Relaxed surfaces of Sc2SnTe (Cmcm)

Miller indices refer to the conventional cell with roughly a = 4.2 Å, b = 22.9 Å, c = 4.2 Å. A slab's termination, or an adsorbate's site, needn't be the most stable one. Unless it was free, the lattice is the bulk crystal's, which may come from another functional.

A (010) slab (4 Sc, 2 Sn and 2 Te atoms), relaxed in r2SCAN+rVV10:
8
Lattice="4.1445 0 0 0 4.1334 0 0 0 23.5663" pbc="T T F"
Te 1.036 0 7.304
Sc 3.108 2.067 7.94
Sc 1.036 0 10.3
Sn 3.108 2.067 10.729
Sn 1.036 2.067 12.837
Sc 3.108 0 13.267
Sc 1.036 2.067 15.627
Te 3.108 0 16.262
